Relaxed structures: Pm-3m NiAl(111) on R-3 La4Ti3O12(01-12)

7 cells of NiAl(111) on 2 of La4Ti3O12(01-12), with [2-31] along [20-2-1]; the film is strained by +3.8% and +0.1% in the plane and −0.4% along its normal. The learned potential PET-MAD placed the film on the substrate, for up to three pairs of terminations. DFT then relaxed up to 6 Å on each side of the interface, with the rest of the substrate held and the rest of the film rigid, and the same atoms of each slab alone.

The interface (49 Al, 32 La, 49 Ni, 96 O and 24 Ti atoms), relaxed in r2SCAN+rVV10:
250
Lattice="5.5496 9.2656 0 -5.5496 9.2656 0 0 0 43.2" pbc="T T F"
O -2.585 5.258 7.066
O 2.965 5.258 7.066
La -0.219 4.856 7.238
La -0.219 14.122 7.238
O -4.189 9.632 7.478
O 1.361 9.632 7.478
O -0.252 7.107 7.627
O -0.252 16.372 7.627
La -2.699 7.782 7.667
La 2.85 7.782 7.667
O -1.474 9.775 7.91
O 4.075 9.775 7.91
O 1.335 3.07 7.98
O 1.335 12.335 7.98
Ti 0.105 1.399 8.124
Ti 0.105 10.665 8.124
O -1.3 3.152 8.507
O -1.3 12.417 8.507
Ti -2.913 13.516 8.672
Ti 2.637 13.516 8.672
O 1.121 5.405 9.137
O 1.121 14.671 9.137
O -1.516 5.636 9.496
Ti 0.01 7.055 9.499
O -1.516 14.902 9.496
Ti 0.01 16.32 9.499
O -3.917 7.982 9.658
O 1.632 7.982 9.658
O 0.388 1.333 9.933
O 0.388 10.599 9.933
La -2.729 10.332 9.954
La 2.821 10.332 9.954
O -1.25 8.24 10.185
O 4.3 8.24 10.185
O -3.091 12.949 10.583
O 2.458 12.949 10.583
La -0.028 3.7 10.702
La -0.028 12.966 10.702
La -2.771 6.513 11.364
La 2.779 6.513 11.364
O 0.309 6.502 11.467
O 0.309 15.767 11.467
O -1.53 11.248 11.857
O 4.02 11.248 11.857
O -3.141 8.928 12.147
O 2.409 8.928 12.147
La 0 9.224 12.076
La 0 18.489 12.076
O 1.173 2.216 12.417
O 1.173 11.481 12.417
O -1.226 4.556 12.648
Ti -2.775 12.42 12.606
Ti 2.775 12.42 12.606
O -1.226 13.822 12.648
O 1.546 4.748 13.169
O 1.546 14.014 13.169
Ti 0 5.942 13.286
Ti 0 15.207 13.286
O -1.546 7.135 13.403
O 4.004 7.135 13.403
O -4.324 7.327 13.924
O 1.226 7.327 13.924
Ti -2.775 8.729 13.966
Ti 2.775 8.729 13.966
O -1.173 9.668 14.155
O 4.377 9.668 14.155
O -2.409 12.221 14.425
O 3.141 12.221 14.425
La 0 2.66 14.496
La 0 11.925 14.496
O -4.01 9.887 14.75
O 1.539 9.887 14.75
La -2.775 5.373 15.203
La 2.775 5.373 15.203
O -0.32 5.482 15.161
O -0.32 14.748 15.161
O -2.454 8.063 15.921
O 3.095 8.063 15.921
La 0 8.172 15.879
La 0 17.438 15.879
O 1.236 3.658 16.331
O 1.236 12.924 16.331
La -2.775 10.886 16.586
La 2.775 10.886 16.586
O -0.366 1.324 16.657
O -0.366 10.59 16.657
O -1.602 3.878 16.927
O -1.602 13.143 16.927
Ti 0 4.816 17.116
Ti 0 14.082 17.116
O 1.549 6.218 17.158
O 1.549 15.484 17.158
O -1.229 6.41 17.678
O -1.229 15.675 17.678
Ti -2.775 7.604 17.796
Ti 2.775 7.604 17.796
O -4.321 8.797 17.913
O 1.229 8.797 17.913
O -1.549 8.989 18.433
O 4.001 8.989 18.433
Ti 0 1.125 18.476
Ti 0 10.391 18.476
O -3.948 11.33 18.665
O 1.602 11.33 18.665
O 0.34 4.622 18.941
O 0.381 13.889 18.934
La -2.805 13.578 19.002
La 2.812 13.618 18.993
O -1.244 11.557 19.198
O -1.233 2.308 19.354
O -3.039 6.916 19.581
La 0.005 7.006 19.634
O 2.448 7.192 19.721
La 0.023 16.297 19.72
O -5.26 9.657 20.322
La -2.771 9.919 20.375
La 2.792 9.877 20.39
O 0.345 9.8 20.475
O -1.592 14.657 20.824
O -1.539 5.149 21.027
O -3.105 12.281 21.128
La -0.078 12.544 21.084
La 0.018 3.208 21.271
O 1.171 5.61 21.457
O -1.183 7.867 21.525
O 1.107 14.734 21.474
Ti -2.859 6.417 21.608
Ti 2.748 6.542 21.58
O 2.202 12.085 21.7
O 4.364 7.802 21.815
O -3.894 8.074 21.823
O 1.656 8.287 22.143
Ti -5.394 9.323 22.204
Ti -0.086 9.107 22.266
O 4.221 10.458 22.382
O -1.344 10.487 22.457
O -4.09 10.55 22.674
Ti -2.74 12.178 23.049
O -1.243 13.177 23.032
La -0.139 5.907 23.436
O -2.503 6.451 23.362
Ti 2.632 12.259 23.481
La -0.108 15.229 23.526
O 1.312 3.796 23.701
O 2.927 6.377 23.761
O -1.179 3.606 23.874
La 3.199 8.768 23.924
La -2.815 8.865 23.937
O -0.432 8.227 24.072
O 1.84 10.667 24.146
O 1.473 13.515 24.13
O 0.148 17.804 24.056
Al 0.205 3.354 25.173
Al 2.768 6.06 25.633
Al -1.848 11.528 25.796
Al -0.699 7.764 25.859
Al -5.218 8.845 25.857
Al 1.704 10.532 25.944
Al 1.395 13.982 25.898
Ni 0.513 5.764 26.55
Ni -3.498 7.094 26.641
Ni -4.311 11.012 26.633
Ni 3.623 8.409 26.72
Ni -1.145 13.75 26.682
Ni -0.375 9.85 26.879
Ni 2.816 12.413 26.91
Al -1.822 5.386 27.201
Al 4.414 10.661 27.209
Al -0.309 15.901 27.242
Al 2.062 3.998 27.299
Al -2.713 9.295 27.312
Al 1.353 8.025 27.358
Al 0.397 12.055 27.501
Ni -0.318 3.592 28.044
Ni 2.874 6.23 28.195
Ni -1.077 7.569 28.241
Ni -5.079 8.871 28.262
Ni 2.099 10.213 28.305
Ni -1.953 11.534 28.252
Ni 1.292 14.219 28.299
Al 0.517 5.797 29.004
Al -3.438 7.155 29.041
Al -4.283 11.114 29.033
Al 3.683 8.449 29.087
Al -1.092 13.765 29.071
Al -0.277 9.8 29.155
Al 2.917 12.456 29.156
Ni 2.108 4.051 29.808
Ni -1.831 5.416 29.79
Ni 1.33 8.014 29.841
Ni -2.664 9.369 29.828
Ni 4.501 10.669 29.776
Ni -0.256 15.971 29.794
Ni 0.563 12.031 29.911
Al -0.251 3.634 30.644
Al 2.918 6.271 30.683
Al -1.049 7.602 30.695
Al -5.013 8.93 30.699
Al 2.137 10.245 30.721
Al -1.85 11.581 30.701
Al 1.342 14.247 30.716
Ni 0.547 5.856 31.497
Ni -3.417 7.179 31.497
Ni 3.718 8.503 31.497
Ni -0.246 9.827 31.497
Ni -4.21 11.15 31.497
Ni 2.925 12.474 31.497
Ni -1.039 13.798 31.497
Al 2.157 4.104 32.351
Al -1.807 5.427 32.351
Al 1.364 8.074 32.351
Al -2.599 9.398 32.351
Al 4.536 10.722 32.351
Al 0.572 12.045 32.351
Al -0.221 16.016 32.351
Ni -0.203 3.671 33.132
Ni 2.968 6.318 33.132
Ni -0.996 7.642 33.132
Ni -4.96 8.965 33.132
Ni 2.176 10.289 33.132
Ni -1.788 11.613 33.132
Ni 1.383 14.26 33.132
Al 0.606 5.887 33.912
Al -3.358 7.21 33.912
Al 3.777 8.534 33.912
Al -0.187 9.858 33.912
Al -4.151 11.181 33.912
Al 2.984 12.505 33.912
Al -0.98 13.829 33.912
Ni 2.221 4.139 34.841
Ni -1.743 5.463 34.841
Ni 1.428 8.11 34.841
Ni -2.536 9.434 34.841
Ni 4.599 10.757 34.841
Ni 0.635 12.081 34.841
Ni -0.158 16.052 34.841
Al -0.148 3.703 35.655
Al 3.023 6.35 35.655
Al -0.941 7.674 35.655
Al -4.905 8.997 35.655
Al 2.231 10.321 35.655
Al -1.733 11.645 35.655
Al 1.438 14.292 35.655
Ni 0.67 5.924 36.151
Ni -3.294 7.247 36.151
Ni 3.841 8.571 36.151
Ni -0.123 9.895 36.151
Ni -4.087 11.218 36.151
Ni 3.048 12.542 36.151
Ni -0.916 13.866 36.151

The strained slab of Pm-3m NiAl(111) alone (49 Al and 49 Ni atoms), relaxed in r2SCAN+rVV10:
98
Lattice="5.5496 9.2656 0 -5.5496 9.2656 0 0 0 24" pbc="T T F"
Al -0.311 3.599 6.859
Al 2.86 6.246 6.859
Al -1.104 7.569 6.859
Al -5.068 8.893 6.859
Al 2.067 10.217 6.859
Al -1.897 11.541 6.859
Al 1.274 14.188 6.859
Ni 0.471 5.802 7.667
Ni -3.493 7.126 7.667
Ni 3.642 8.449 7.667
Ni -0.321 9.773 7.667
Ni -4.285 11.097 7.667
Ni 2.85 12.42 7.667
Ni -1.114 13.744 7.667
Al 2.079 4.042 8.303
Al -1.885 5.366 8.303
Al 1.286 8.013 8.303
Al -2.678 9.337 8.303
Al 4.458 10.661 8.303
Al 0.494 11.984 8.303
Al -0.299 15.955 8.303
Ni -0.276 3.602 9.258
Ni 2.896 6.249 9.258
Ni -1.068 7.573 9.258
Ni -5.032 8.896 9.258
Ni 2.103 10.22 9.258
Ni -1.861 11.543 9.258
Ni 1.31 14.191 9.258
Al 0.545 5.826 10.047
Al -3.419 7.149 10.047
Al 3.717 8.473 10.047
Al -0.247 9.797 10.047
Al -4.211 11.12 10.047
Al 2.924 12.444 10.047
Al -1.04 13.768 10.047
Ni 2.163 4.071 10.836
Ni -1.801 5.394 10.836
Ni 1.37 8.042 10.835
Ni -2.594 9.365 10.835
Ni 4.541 10.689 10.835
Ni 0.577 12.013 10.836
Ni -0.215 15.984 10.835
Al -0.204 3.642 11.691
Al 2.967 6.289 11.691
Al -0.997 7.613 11.691
Al -4.961 8.937 11.691
Al 2.174 10.26 11.691
Al -1.79 11.584 11.691
Al 1.381 14.231 11.691
Ni 0.601 5.863 12.484
Ni -3.363 7.186 12.484
Ni 3.772 8.51 12.484
Ni -0.192 9.834 12.484
Ni -4.156 11.157 12.484
Ni 2.98 12.481 12.484
Ni -0.984 13.805 12.484
Al 2.212 4.111 13.338
Al -1.752 5.434 13.338
Al 1.419 8.081 13.338
Al -2.545 9.405 13.338
Al 4.59 10.729 13.338
Al 0.626 12.052 13.338
Al -0.167 16.023 13.338
Ni -0.148 3.678 14.119
Ni 3.023 6.325 14.119
Ni -0.941 7.649 14.119
Ni -4.905 8.972 14.119
Ni 2.23 10.296 14.119
Ni -1.734 11.62 14.119
Ni 1.437 14.267 14.119
Al 0.66 5.894 14.9
Al -3.304 7.217 14.9
Al 3.831 8.541 14.9
Al -0.133 9.865 14.9
Al -4.097 11.188 14.9
Al 3.038 12.512 14.9
Al -0.926 13.836 14.9
Ni -0.896 1.499 15.828
Ni 2.275 4.146 15.828
Ni -1.689 5.47 15.828
Ni 1.482 8.117 15.828
Ni -2.482 9.441 15.828
Ni 0.689 12.088 15.828
Ni -0.103 16.059 15.828
Al -0.094 3.71 16.643
Al 3.078 6.357 16.643
Al -0.886 7.681 16.643
Al -4.85 9.004 16.643
Al 2.285 10.328 16.643
Al -1.679 11.652 16.643
Al 1.492 14.299 16.643
Ni 0.724 5.931 17.139
Ni -3.24 7.254 17.139
Ni 3.895 8.578 17.139
Ni -0.069 9.902 17.139
Ni -4.033 11.225 17.139
Ni 3.103 12.549 17.139
Ni -0.861 13.873 17.139

The interface (49 Al, 32 La, 49 Ni, 96 O and 24 Ti atoms), relaxed in r2SCAN+rVV10:
250
Lattice="5.5496 9.2656 0 -5.5496 9.2656 0 0 0 43.2" pbc="T T F"
O -2.585 5.258 7.166
O 2.965 5.258 7.166
La -0.219 4.856 7.337
La -0.219 14.122 7.337
O -4.189 9.632 7.577
O 1.361 9.632 7.577
O -0.252 7.107 7.726
O -0.252 16.372 7.726
La -2.699 7.782 7.766
La 2.85 7.782 7.766
O -1.474 9.775 8.009
O 4.075 9.775 8.009
O 1.335 3.07 8.079
O 1.335 12.335 8.079
Ti 0.105 1.399 8.223
Ti 0.105 10.665 8.223
O -1.3 3.152 8.607
O -1.3 12.417 8.607
Ti -2.913 13.516 8.771
Ti 2.637 13.516 8.771
O 1.121 5.405 9.236
O 1.121 14.671 9.236
O -1.516 5.636 9.596
Ti 0.01 7.055 9.598
O -1.516 14.902 9.596
Ti 0.01 16.32 9.598
O -3.917 7.982 9.757
O 1.632 7.982 9.757
O 0.388 1.333 10.032
O 0.388 10.599 10.032
La -2.729 10.332 10.053
La 2.821 10.332 10.053
O -1.25 8.24 10.284
O 4.3 8.24 10.284
O -3.091 12.949 10.682
O 2.458 12.949 10.682
La -0.028 3.7 10.801
La -0.028 12.966 10.801
La -2.771 6.513 11.463
La 2.779 6.513 11.463
O 0.309 6.502 11.566
O 0.309 15.767 11.566
O -1.53 11.248 11.956
O 4.02 11.248 11.956
O -3.141 8.928 12.246
O 2.409 8.928 12.246
La 0 9.224 12.176
La 0 18.489 12.176
O 1.173 2.216 12.516
O 1.173 11.481 12.516
O -1.226 4.556 12.748
Ti -2.775 12.42 12.705
Ti 2.775 12.42 12.705
O -1.226 13.822 12.748
O 1.546 4.748 13.268
O 1.546 14.014 13.268
Ti 0 5.942 13.385
Ti 0 15.207 13.385
O -1.546 7.135 13.503
O 4.004 7.135 13.503
O -4.324 7.327 14.023
O 1.226 7.327 14.023
Ti -2.775 8.729 14.065
Ti 2.775 8.729 14.065
O -1.173 9.668 14.254
O 4.377 9.668 14.254
O -2.409 12.221 14.524
O 3.141 12.221 14.524
La 0 2.66 14.595
La 0 11.925 14.595
O -4.01 9.887 14.85
O 1.539 9.887 14.85
La -2.775 5.373 15.302
La 2.775 5.373 15.302
O -0.32 5.482 15.26
O -0.32 14.748 15.26
O -2.454 8.063 16.02
O 3.095 8.063 16.02
La 0 8.172 15.978
La 0 17.438 15.978
O 1.236 3.658 16.43
O 1.236 12.924 16.43
La -2.775 10.886 16.685
La 2.775 10.886 16.685
O -0.366 1.324 16.756
O -0.366 10.59 16.756
O -1.602 3.878 17.026
O -1.602 13.143 17.026
Ti 0 4.816 17.215
Ti 0 14.082 17.215
O 1.549 6.218 17.257
O 1.549 15.484 17.257
O -1.229 6.41 17.778
O -1.229 15.675 17.778
Ti -2.775 7.604 17.895
Ti 2.775 7.604 17.895
O -4.321 8.797 18.012
O 1.229 8.797 18.012
O -1.549 8.989 18.532
O 4.001 8.989 18.532
Ti 0 1.125 18.575
Ti 0 10.391 18.575
O -3.948 11.33 18.764
O 1.602 11.33 18.764
O 0.385 4.612 19.027
O 0.346 13.88 19.034
La -2.761 13.612 19.117
La 2.779 13.624 19.093
O -1.218 2.295 19.384
O -1.238 11.563 19.362
O -3.143 6.992 19.682
O 2.486 7.009 19.735
La 0.003 7.06 19.81
La -0.018 16.303 19.826
O -5.289 9.69 20.489
O 0.325 9.771 20.469
La -2.764 9.892 20.469
La 2.784 9.89 20.486
O -1.476 5.316 20.942
O -1.477 14.598 21.063
La 0.043 12.491 21.21
La -0.013 3.284 21.274
O -3.076 12.331 21.378
O 2.519 12.272 21.384
O -1.415 8.011 21.543
O 1.228 14.636 21.547
O 1.173 5.4 21.588
Ti 2.699 6.43 21.72
Ti -2.764 6.453 21.652
O 4.215 7.909 21.878
O 1.454 7.963 22.02
O -4.159 7.913 22.051
Ti -5.445 9.318 22.358
Ti 0.066 9.322 22.366
O -1.444 10.541 22.547
O 4.143 10.523 22.613
O -4.117 10.491 22.807
O 1.441 10.446 22.882
Ti -2.622 12.061 23.161
Ti 2.884 12.054 23.194
O -2.431 6.427 23.447
O -1.076 13.037 23.423
La -0.09 15.275 23.403
O -1.22 3.89 23.502
La -0.019 6.077 23.615
O 2.894 6.306 23.615
O -0.312 8.412 23.949
La -2.75 8.745 23.903
La 2.913 8.758 23.908
O 1.566 12.77 24.309
O 0.065 17.78 24.32
O 1.667 3.432 24.406
Ni -0.294 12.681 25.348
Ni -1.341 4.284 25.568
Ni 2.593 6.111 25.597
Ni -3.699 11.113 25.608
Ni -0.565 8.473 25.829
Ni 0.89 16.425 25.815
Al 0.045 0.178 26.006
Ni 3.198 10.146 25.997
Al 2.097 12.262 26.023
Al 1.065 4.087 26.066
Al -2.25 6.65 26.349
Al -1.435 10.729 26.336
Al -0.767 14.779 26.481
Al 1.674 8.095 26.603
Ni 0.117 6.168 26.984
Ni -0.639 2.328 27.085
Ni -3.083 8.977 27.054
Ni 4.058 7.781 27.209
Ni 0.893 10.329 27.169
Ni -2.265 12.954 27.195
Ni 1.609 14.377 27.193
Al -1.542 4.535 27.91
Al -3.883 11.167 27.945
Al 0.05 12.54 27.879
Al 2.451 5.887 27.962
Al -0.738 8.523 28.067
Al 0.848 16.542 28.082
Al 3.204 9.868 28.2
Ni 0.859 4.108 28.687
Ni 2.377 12.112 28.688
Ni 0.044 0.191 28.752
Ni -2.348 6.798 28.834
Ni -1.519 10.774 28.801
Ni 1.631 8.071 28.94
Ni -0.746 14.735 28.868
Al -0.766 2.4 29.576
Al 0.023 6.297 29.565
Al 4.004 7.678 29.648
Al -3.131 9.016 29.598
Al 0.819 10.342 29.617
Al -2.358 12.963 29.618
Al 1.62 14.287 29.619
Ni -1.587 4.577 30.397
Ni 2.392 5.903 30.417
Ni -0.769 8.54 30.442
Ni -3.98 11.204 30.396
Ni 0.008 12.536 30.405
Ni 3.187 9.899 30.531
Ni 0.81 16.51 30.466
Al 0.003 0.192 31.248
Al 0.796 4.162 31.248
Al -2.376 6.81 31.248
Al 1.588 8.133 31.248
Al -1.583 10.781 31.248
Al 2.381 12.104 31.248
Al -0.79 14.752 31.248
Ni -0.808 2.407 32.09
Ni -0.015 6.378 32.09
Ni 3.949 7.702 32.09
Ni -3.186 9.025 32.09
Ni 0.778 10.349 32.09
Ni -2.393 12.996 32.09
Ni 1.571 14.32 32.09
Al -1.618 4.625 32.894
Al 2.346 5.949 32.894
Al -0.826 8.596 32.894
Al 3.138 9.92 32.894
Al -3.997 11.244 32.894
Al -0.033 12.567 32.894
Al 0.76 16.538 32.894
Ni -0.06 0.227 33.67
Ni 0.733 4.197 33.67
Ni -2.438 6.845 33.67
Ni 1.526 8.168 33.67
Ni -1.646 10.816 33.67
Ni 2.318 12.139 33.67
Ni -0.853 14.787 33.67
Al -0.855 2.437 34.625
Al -0.062 6.408 34.625
Al 3.902 7.732 34.625
Al -3.234 9.056 34.625
Al 0.73 10.379 34.625
Al -2.441 13.027 34.625
Al 1.523 14.35 34.625
Ni -1.655 4.652 35.296
Ni 2.309 5.976 35.296
Ni -0.862 8.623 35.296
Ni 3.102 9.947 35.296
Ni -4.033 11.27 35.296
Ni -0.069 12.594 35.296
Ni 0.724 16.565 35.296
Al -0.071 0.24 36.076
Al 0.721 4.211 36.076
Al -2.45 6.858 36.076
Al 1.514 8.182 36.076
Al -1.657 10.829 36.076
Al 2.307 12.153 36.076
Al -0.864 14.8 36.076

The strained slab of Pm-3m NiAl(111) alone (49 Al and 49 Ni atoms), relaxed in r2SCAN+rVV10:
98
Lattice="5.5496 9.2656 0 -5.5496 9.2656 0 0 0 24" pbc="T T F"
Ni -1.463 4.527 6.867
Ni 2.501 5.851 6.867
Ni -0.67 8.499 6.867
Ni 3.294 9.821 6.867
Ni -3.841 11.146 6.867
Ni 0.124 12.469 6.867
Ni 0.916 16.44 6.867
Al 0.881 4.104 7.359
Al -2.29 6.752 7.359
Al 1.674 8.075 7.359
Al -5.461 9.399 7.359
Al -1.497 10.723 7.359
Al 2.467 12.046 7.359
Al -0.704 14.694 7.359
Ni -0.715 2.342 8.162
Ni 0.078 6.313 8.162
Ni 4.042 7.637 8.162
Ni -3.093 8.961 8.162
Ni 0.871 10.284 8.162
Ni -2.301 12.932 8.162
Ni 1.664 14.255 8.162
Al -1.549 4.567 9.105
Al 2.415 5.891 9.106
Al -0.756 8.538 9.106
Al 3.208 9.861 9.105
Al -3.928 11.185 9.106
Al 0.036 12.509 9.106
Al 0.829 16.48 9.105
Ni 0.014 0.163 9.871
Ni 0.807 4.134 9.871
Ni -2.364 6.782 9.871
Ni 1.6 8.105 9.871
Ni -1.572 10.753 9.871
Ni 2.393 12.076 9.871
Ni -0.779 14.724 9.871
Al -0.789 2.378 10.666
Al 0.004 6.349 10.666
Al 3.968 7.673 10.666
Al -3.168 8.996 10.666
Al 0.796 10.32 10.666
Al -2.375 12.967 10.666
Al 1.589 14.291 10.665
Ni -1.607 4.594 11.51
Ni 2.358 5.918 11.51
Ni -0.814 8.565 11.51
Ni 3.151 9.889 11.509
Ni -3.984 11.213 11.51
Ni -0.021 12.536 11.51
Ni 0.772 16.507 11.509
Al -0.032 0.196 12.309
Al 0.761 4.167 12.309
Al -2.41 6.814 12.309
Al 1.554 8.138 12.309
Al -1.617 10.785 12.309
Al 2.347 12.109 12.309
Al -0.825 14.756 12.309
Ni -0.842 2.412 13.152
Ni -0.049 6.383 13.152
Ni 3.915 7.706 13.152
Ni -3.221 9.03 13.152
Ni 0.743 10.354 13.152
Ni -2.428 13.001 13.152
Ni 1.536 14.325 13.152
Al -1.653 4.63 13.955
Al 2.311 5.954 13.955
Al -0.86 8.601 13.955
Al 3.104 9.925 13.955
Al -4.031 11.248 13.955
Al -0.067 12.572 13.955
Al 0.726 16.543 13.955
Ni -0.095 0.231 14.732
Ni 0.698 4.202 14.732
Ni -2.473 6.849 14.732
Ni 1.491 8.173 14.732
Ni -1.68 10.82 14.732
Ni 2.284 12.144 14.732
Ni -0.887 14.791 14.732
Al -0.89 2.442 15.686
Al -0.097 6.413 15.686
Al 3.867 7.737 15.686
Al -3.268 9.06 15.686
Al 0.696 10.384 15.686
Al -2.475 13.031 15.686
Al 1.489 14.355 15.686
Ni -1.689 4.657 16.357
Ni 2.275 5.98 16.357
Ni -0.896 8.628 16.357
Ni 3.067 9.951 16.357
Ni -4.068 11.275 16.357
Ni -0.104 12.598 16.357
Ni 0.689 16.57 16.357
Al -0.106 0.244 17.137
Al 0.687 4.215 17.137
Al -2.484 6.863 17.137
Al 1.48 8.186 17.137
Al -1.692 10.834 17.137
Al 2.272 12.157 17.137
Al -0.899 14.805 17.137
